Relaxed surfaces of Ag4Zn3Al2 (P-1)

Miller indices refer to the conventional cell with roughly a = 4.9 Å, b = 5.0 Å, c = 7.0 Å, alpha = 82.9°, beta = 74.9°, gamma = 60.7°. A slab's termination, or an adsorbate's site, needn't be the most stable one. Unless it was free, the lattice is the bulk crystal's, which may come from another functional.

A (010) slab (16 Ag, 8 Al and 12 Zn atoms), relaxed in r2SCAN:
36
Lattice="6.9775 0 0 2.4166 9.4879 0 0 0 22.9732" pbc="T T F"
Zn 7.501 2.271 7.39
Zn 3.025 3.217 7.36
Zn 4.979 1.405 7.483
Ag 9.305 9.348 8.425
Ag 2.541 0.865 8.514
Al 5.512 3.74 8.488
Ag 7.998 4.675 8.517
Ag 3.685 5.605 8.658
Al 6.826 8.513 8.784
Al 4.247 8.129 9.877
Al 2.979 3.392 10.034
Ag 8.712 7.088 10.015
Ag 7.483 2.271 10.114
Ag 6.059 6.151 10.091
Ag 4.784 1.469 10.305
Zn 5.561 3.822 11.441
Zn 2.395 0.826 11.533
Zn 8.076 4.762 11.481
Zn 3.664 5.714 11.452
Zn 6.709 8.422 11.521
Zn 9.274 9.375 11.492
Ag 3.172 3.18 12.668
Al 4.977 1.257 12.94
Ag 7.451 2.378 12.859
Ag 4.313 7.986 12.882
Ag 8.638 7.049 12.959
Al 6.126 6.008 13.097
Al 3.546 5.624 14.189
Ag 6.687 8.532 14.315
Al 2.444 0.909 14.485
Ag 5.415 3.784 14.46
Ag 8.045 4.789 14.548
Ag 9.352 9.462 14.456
Zn 2.977 3.243 15.49
Zn 4.931 1.432 15.613
Zn 7.432 2.378 15.583

A (010) slab with H2O added as an adsorbate (16 Ag, 8 Al, 2 H, 1 O and 12 Zn atoms), relaxed in r2SCAN with the first 21 atoms held:
39
Lattice="6.9775 0 0 2.4166 9.4879 0 0 0 22.9732" pbc="T T F"
Zn 7.501 2.271 6.14
Zn 3.025 3.217 6.11
Zn 4.979 1.405 6.233
Al 5.512 3.74 7.238
Ag 9.305 9.348 7.175
Ag 2.541 0.865 7.264
Ag 7.998 4.675 7.267
Ag 3.685 5.605 7.408
Al 6.826 8.513 7.534
Al 4.247 8.129 8.627
Al 2.979 3.392 8.784
Ag 6.059 6.151 8.841
Ag 8.712 7.088 8.765
Ag 7.483 2.271 8.864
Ag 4.784 1.469 9.055
Zn 5.561 3.822 10.191
Zn 8.076 4.762 10.231
Zn 3.664 5.714 10.202
Zn 9.274 9.375 10.242
Zn 2.395 0.826 10.283
Zn 6.709 8.422 10.271
Ag 3.159 3.191 11.407
Ag 7.454 2.374 11.606
Ag 4.327 7.981 11.605
Al 4.978 1.28 11.677
Ag 8.674 7.027 11.722
Al 6.139 6.017 11.856
Ag 6.704 8.534 13.057
Al 2.453 0.915 13.23
Ag 5.408 3.805 13.186
Al 3.597 5.746 13.187
Ag 9.362 9.471 13.205
Ag 8.077 4.778 13.283
Zn 2.993 3.24 14.217
Zn 4.948 1.438 14.35
Zn 7.434 2.387 14.325
H 3.798 7.768 14.63
O 3.799 6.81 14.857
H 3.05 6.669 15.453

A (010) slab with NH3 added as an adsorbate (16 Ag, 8 Al, 3 H, 1 N and 12 Zn atoms), relaxed in r2SCAN with the first 21 atoms held:
40
Lattice="6.9775 0 0 2.4166 9.4879 0 0 0 22.9732" pbc="T T F"
Zn 7.501 2.271 6.14
Zn 3.025 3.217 6.11
Zn 4.979 1.405 6.233
Al 5.512 3.74 7.238
Ag 9.305 9.348 7.175
Ag 2.541 0.865 7.264
Ag 7.998 4.675 7.267
Ag 3.685 5.605 7.408
Al 6.826 8.513 7.534
Al 4.247 8.129 8.627
Al 2.979 3.392 8.784
Ag 6.059 6.151 8.841
Ag 8.712 7.088 8.765
Ag 7.483 2.271 8.864
Ag 4.784 1.469 9.055
Zn 5.561 3.822 10.191
Zn 8.076 4.762 10.231
Zn 3.664 5.714 10.202
Zn 9.274 9.375 10.242
Zn 2.395 0.826 10.283
Zn 6.709 8.422 10.271
Ag 3.155 3.201 11.408
Ag 7.457 2.38 11.608
Ag 4.326 7.98 11.603
Al 4.98 1.294 11.671
Ag 8.684 7.016 11.735
Al 6.141 6.015 11.853
Ag 6.711 8.533 13.048
Al 2.449 0.901 13.216
Ag 5.403 3.803 13.196
Al 3.589 5.764 13.234
Ag 9.353 9.459 13.192
Ag 8.07 4.78 13.302
Zn 2.979 3.224 14.213
Zn 7.432 2.374 14.321
Zn 4.942 1.425 14.352
H 4.743 7.392 14.868
N 3.95 6.759 14.98
H 3.148 7.336 15.226
H 4.147 6.124 15.75

A (010) slab with NH3 added as an adsorbate (16 Ag, 8 Al, 3 H, 1 N and 12 Zn atoms), relaxed in r2SCAN with the first 21 atoms held:
40
Lattice="6.9775 0 0 2.4166 9.4879 0 0 0 22.9732" pbc="T T F"
Zn 7.501 2.271 6.14
Zn 3.025 3.217 6.11
Zn 4.979 1.405 6.233
Al 5.512 3.74 7.238
Ag 9.305 9.348 7.175
Ag 2.541 0.865 7.264
Ag 7.998 4.675 7.267
Ag 3.685 5.605 7.408
Al 6.826 8.513 7.534
Al 4.247 8.129 8.627
Al 2.979 3.392 8.784
Ag 6.059 6.151 8.841
Ag 8.712 7.088 8.765
Ag 7.483 2.271 8.864
Ag 4.784 1.469 9.055
Zn 5.561 3.822 10.191
Zn 8.076 4.762 10.231
Zn 3.664 5.714 10.202
Zn 9.274 9.375 10.242
Zn 2.395 0.826 10.283
Zn 6.709 8.422 10.271
Ag 3.164 3.184 11.403
Ag 7.455 2.387 11.599
Ag 4.302 7.976 11.621
Ag 8.631 7.05 11.718
Al 4.993 1.28 11.755
Al 6.118 6.001 11.86
Al 3.532 5.616 12.957
Ag 6.666 8.537 13.039
Al 2.425 0.922 13.183
Ag 9.337 9.459 13.218
Ag 5.399 3.756 13.272
Ag 8.017 4.808 13.318
Zn 2.959 3.252 14.21
Zn 7.456 2.386 14.317
Zn 4.904 1.405 14.473
N 4.58 0.658 16.448
H 3.584 0.515 16.578
H 7.463 9.253 16.562
H 4.911 1.289 17.168
